Relaxed structures: Fm-3m SrO(100) on Immm CsS(010)

10 cells of SrO(100) on 3 of CsS(010), with [001] along [10-1]; the film is strained by +3.6% and −0.4% in the plane and −0.6% along its normal. The learned potential PET-MAD placed the film on the substrate, for up to three pairs of terminations. DFT then relaxed up to 6 Å on each side of the interface, with the rest of the substrate held and the rest of the film rigid, and the same atoms of each slab alone.

The interface (30 Cs, 70 O, 30 S and 70 Sr atoms), relaxed in r2SCAN+rVV10:
200
Lattice="5.1318 8.8855 0 -10.2635 8.8855 0 0 0 48" pbc="T T F"
S -2.558 4.446 6.765
S -7.69 13.331 6.765
S -2.558 13.331 6.765
Cs 0.009 2.439 7.695
Cs -5.124 6.444 7.702
Cs 0.008 6.444 7.702
Cs -5.122 11.324 7.695
Cs 0.009 11.324 7.695
Cs -5.124 15.329 7.702
S -2.561 4.436 8.885
S -7.692 13.322 8.885
S -2.561 13.321 8.885
S -5.131 8.881 10.277
S 0.001 8.881 10.277
S -5.131 17.767 10.277
Cs -7.692 6.81 11.389
Cs -2.56 6.81 11.389
Cs 2.572 6.81 11.389
Cs -7.696 10.961 11.385
Cs -2.564 10.961 11.385
Cs 2.568 10.961 11.385
S 0 0 12.394
S -5.132 8.885 12.394
S 0 8.886 12.394
S -2.566 4.443 13.954
S 2.566 4.443 13.954
S -2.566 13.328 13.954
Cs 0 2.35 15.007
Cs -5.132 6.535 15.007
Cs 0 6.535 15.007
Cs -5.132 11.236 15.007
Cs 0 11.236 15.007
Cs -5.132 15.421 15.007
S -2.566 4.443 16.059
S 2.566 4.443 16.059
S -2.566 13.328 16.059
S 0 0 17.619
S -5.132 8.885 17.619
S 0 8.886 17.619
Cs -7.703 6.766 18.646
Cs -2.566 6.772 18.641
Cs -7.689 10.997 18.629
Cs 2.592 6.798 18.707
Cs -2.582 10.976 18.671
Cs 2.577 10.964 18.651
S -0.017 8.834 19.726
S -10.226 8.911 19.742
S -5.146 8.882 19.736
S 2.44 4.342 21.132
S -2.525 4.402 21.247
S -2.559 13.309 21.302
Cs -5.152 6.538 22.245
Cs 0.052 11.147 22.15
Cs -0.149 6.485 22.402
Cs -5.276 11.416 22.435
Cs 0.044 2.448 22.496
Cs -4.567 15.692 22.487
S 2.85 5.159 23.044
S -2.839 4.455 23.376
S -2.402 13.009 23.452
Sr 2.259 4.096 25.829
O 0.956 1.857 25.852
Sr -1.389 3.222 25.899
Sr -5.979 5.779 25.892
Sr -2.371 6.688 25.865
O -8.314 7.217 25.917
Sr 1.274 7.609 25.924
O -4.698 8.052 25.867
O -1.052 8.948 25.892
Sr -6.977 9.385 25.925
Sr -3.347 10.307 25.888
Sr 0.219 11.206 25.944
O -5.653 11.564 25.905
Sr -4.409 13.821 25.87
O -0.048 5.434 25.962
O 3.581 6.317 26.011
Sr 4.803 8.52 25.979
O 2.519 9.845 25.967
O -3.674 4.521 26.092
O -2.081 12.48 26.104
Sr 0.973 1.872 28.409
O -1.324 3.18 28.422
O 2.267 4.056 28.41
Sr -0.048 5.401 28.423
O -5.976 5.862 28.42
Sr 3.548 6.267 28.444
O -2.367 6.744 28.405
Sr -8.263 7.164 28.423
O 1.235 7.624 28.411
Sr -4.663 8.054 28.399
O 4.832 8.526 28.426
Sr -1.077 8.942 28.409
O -6.985 9.398 28.39
Sr 2.51 9.852 28.444
O -3.387 10.263 28.399
O 0.217 11.156 28.429
Sr -5.693 11.62 28.408
O -4.415 13.833 28.416
Sr -3.649 4.523 28.475
Sr -2.113 12.504 28.477
O 0.975 1.845 30.983
Sr -1.334 3.177 30.983
Sr 2.258 4.066 30.983
O -3.643 4.51 30.983
O -0.051 5.399 30.983
Sr -5.952 5.843 30.983
O 3.541 6.287 30.983
Sr -2.36 6.732 30.983
O -8.262 7.176 30.983
Sr 1.232 7.62 30.983
O -4.669 8.064 30.983
Sr 4.824 8.509 30.983
O -1.077 8.953 30.983
Sr -6.979 9.397 30.983
O 2.515 9.842 30.983
Sr -3.387 10.286 30.983
Sr 0.206 11.174 30.983
O -5.696 11.619 30.983
O -2.104 12.507 30.983
Sr -4.413 13.84 30.983
Sr 0.975 1.845 33.543
O -1.334 3.177 33.543
O 2.258 4.066 33.543
Sr -3.643 4.51 33.543
Sr -0.051 5.399 33.543
O -5.952 5.843 33.543
Sr 3.541 6.287 33.543
O -2.36 6.732 33.543
Sr -8.262 7.176 33.543
O 1.232 7.62 33.543
Sr -4.669 8.064 33.543
O 4.824 8.509 33.543
Sr -1.077 8.953 33.543
O -6.979 9.397 33.543
Sr 2.515 9.842 33.543
O -3.387 10.286 33.543
O 0.206 11.174 33.543
Sr -5.696 11.619 33.543
Sr -2.104 12.507 33.543
O -4.413 13.84 33.543
O 0.975 1.845 36.104
Sr -1.334 3.177 36.104
Sr 2.258 4.066 36.104
O -3.643 4.51 36.104
O -0.051 5.399 36.104
Sr -5.952 5.843 36.104
O 3.541 6.287 36.104
Sr -2.36 6.732 36.104
O -8.262 7.176 36.104
Sr 1.232 7.62 36.104
O -4.669 8.064 36.104
Sr 4.824 8.509 36.104
O -1.077 8.953 36.104
Sr -6.979 9.397 36.104
O 2.515 9.842 36.104
Sr -3.387 10.286 36.104
Sr 0.206 11.174 36.104
O -5.696 11.619 36.104
O -2.104 12.507 36.104
Sr -4.413 13.84 36.104
Sr 0.976 1.845 38.665
O -1.339 3.179 38.668
O 2.254 4.068 38.668
Sr -3.642 4.511 38.665
Sr -0.05 5.399 38.665
O -5.957 5.845 38.668
Sr 3.542 6.288 38.665
O -2.365 6.733 38.668
Sr -8.261 7.176 38.665
O 1.227 7.622 38.668
Sr -4.668 8.065 38.665
O 4.82 8.511 38.668
Sr -1.076 8.954 38.665
O -6.983 9.399 38.668
Sr 2.516 9.842 38.665
O -3.391 10.288 38.668
O 0.201 11.176 38.668
Sr -5.695 11.619 38.665
Sr -2.103 12.508 38.665
O -4.418 13.842 38.668
O 0.975 1.839 41.128
O -3.644 4.504 41.128
O -0.051 5.393 41.128
O 3.541 6.281 41.128
O -8.262 7.17 41.128
O -4.67 8.058 41.128
O -1.078 8.947 41.128
O 2.514 9.836 41.128
O -5.696 11.613 41.128
O -2.104 12.501 41.128
Sr -1.336 3.177 41.19
Sr 2.256 4.066 41.19
Sr -5.955 5.843 41.19
Sr -2.362 6.731 41.19
Sr 1.23 7.62 41.19
Sr 4.822 8.509 41.19
Sr -6.981 9.397 41.19
Sr -3.389 10.286 41.19
Sr 0.203 11.174 41.19
Sr -4.415 13.84 41.19

The strained slab of Fm-3m SrO(100) alone (70 O and 70 Sr atoms), relaxed in r2SCAN+rVV10:
140
Lattice="5.1318 8.8855 0 -10.2635 8.8855 0 0 0 28.8" pbc="T T F"
O 0.982 1.841 6.82
Sr -1.329 3.177 6.765
Sr 2.263 4.066 6.765
O -3.637 4.507 6.82
O -0.045 5.395 6.82
Sr -5.948 5.843 6.765
O 3.547 6.284 6.82
Sr -2.356 6.731 6.765
O -8.255 7.172 6.82
Sr 1.237 7.62 6.765
O -4.663 8.061 6.82
Sr 4.829 8.508 6.765
O -1.071 8.95 6.82
Sr -6.974 9.397 6.765
O 2.521 9.838 6.82
Sr -3.382 10.286 6.765
Sr 0.21 11.174 6.765
O -5.69 11.615 6.82
O -2.097 12.504 6.82
Sr -4.408 13.84 6.765
Sr 0.981 1.844 9.289
O -1.329 3.177 9.263
O 2.263 4.065 9.263
Sr -3.638 4.51 9.289
Sr -0.046 5.398 9.289
O -5.947 5.843 9.263
Sr 3.547 6.287 9.289
O -2.355 6.731 9.263
Sr -8.256 7.175 9.289
O 1.237 7.62 9.263
Sr -4.664 8.064 9.289
O 4.829 8.508 9.263
Sr -1.072 8.952 9.289
O -6.974 9.397 9.263
Sr 2.52 9.841 9.289
O -3.382 10.285 9.263
O 0.211 11.174 9.263
Sr -5.691 11.618 9.289
Sr -2.098 12.507 9.289
O -4.408 13.839 9.263
O 0.982 1.844 11.84
Sr -1.328 3.177 11.84
Sr 2.265 4.066 11.84
O -3.637 4.51 11.84
O -0.045 5.398 11.84
Sr -5.946 5.843 11.84
O 3.547 6.287 11.84
Sr -2.354 6.731 11.84
O -8.255 7.175 11.84
Sr 1.238 7.62 11.84
O -4.663 8.064 11.84
Sr 4.83 8.508 11.84
O -1.071 8.953 11.84
Sr -6.973 9.397 11.84
O 2.521 9.841 11.84
Sr -3.38 10.285 11.84
Sr 0.212 11.174 11.84
O -5.69 11.618 11.84
O -2.097 12.507 11.84
Sr -4.407 13.84 11.84
Sr 0.982 1.844 14.4
O -1.328 3.177 14.4
O 2.265 4.066 14.4
Sr -3.637 4.51 14.4
Sr -0.045 5.398 14.4
O -5.946 5.843 14.4
Sr 3.547 6.287 14.4
O -2.354 6.731 14.4
Sr -8.255 7.175 14.4
O 1.238 7.62 14.4
Sr -4.663 8.064 14.4
O 4.83 8.508 14.4
Sr -1.071 8.953 14.4
O -6.973 9.397 14.4
Sr 2.521 9.841 14.4
O -3.38 10.285 14.4
O 0.212 11.174 14.4
Sr -5.69 11.618 14.4
Sr -2.097 12.507 14.4
O -4.407 13.84 14.4
O 0.982 1.844 16.96
Sr -1.328 3.177 16.96
Sr 2.265 4.066 16.96
O -3.637 4.51 16.96
O -0.045 5.398 16.96
Sr -5.946 5.843 16.96
O 3.547 6.287 16.96
Sr -2.354 6.731 16.96
O -8.255 7.175 16.96
Sr 1.238 7.62 16.96
O -4.663 8.064 16.96
Sr 4.83 8.508 16.96
O -1.071 8.953 16.96
Sr -6.973 9.397 16.96
O 2.521 9.841 16.96
Sr -3.38 10.285 16.96
Sr 0.212 11.174 16.96
O -5.69 11.618 16.96
O -2.097 12.507 16.96
Sr -4.407 13.84 16.96
Sr 0.983 1.845 19.521
O -1.332 3.179 19.524
O 2.26 4.067 19.524
Sr -3.636 4.51 19.521
Sr -0.044 5.399 19.521
O -5.951 5.844 19.524
Sr 3.548 6.287 19.521
O -2.359 6.733 19.524
Sr -8.255 7.176 19.521
O 1.233 7.622 19.524
Sr -4.662 8.065 19.521
O 4.826 8.51 19.524
Sr -1.07 8.953 19.521
O -6.977 9.399 19.524
Sr 2.522 9.842 19.521
O -3.385 10.287 19.524
O 0.207 11.176 19.524
Sr -5.689 11.619 19.521
Sr -2.096 12.507 19.521
O -4.411 13.841 19.524
O 0.981 1.838 21.985
Sr -1.33 3.177 22.047
Sr 2.262 4.065 22.047
O -3.638 4.504 21.985
O -0.045 5.392 21.985
Sr -5.949 5.842 22.047
O 3.547 6.281 21.985
Sr -2.356 6.731 22.047
O -8.256 7.169 21.985
Sr 1.236 7.619 22.047
O -4.664 8.058 21.985
Sr 4.828 8.508 22.047
O -1.072 8.947 21.985
Sr -6.975 9.397 22.047
O 2.521 9.835 21.985
Sr -3.383 10.285 22.047
Sr 0.21 11.174 22.047
O -5.69 11.612 21.985
O -2.098 12.501 21.985
Sr -4.409 13.839 22.047
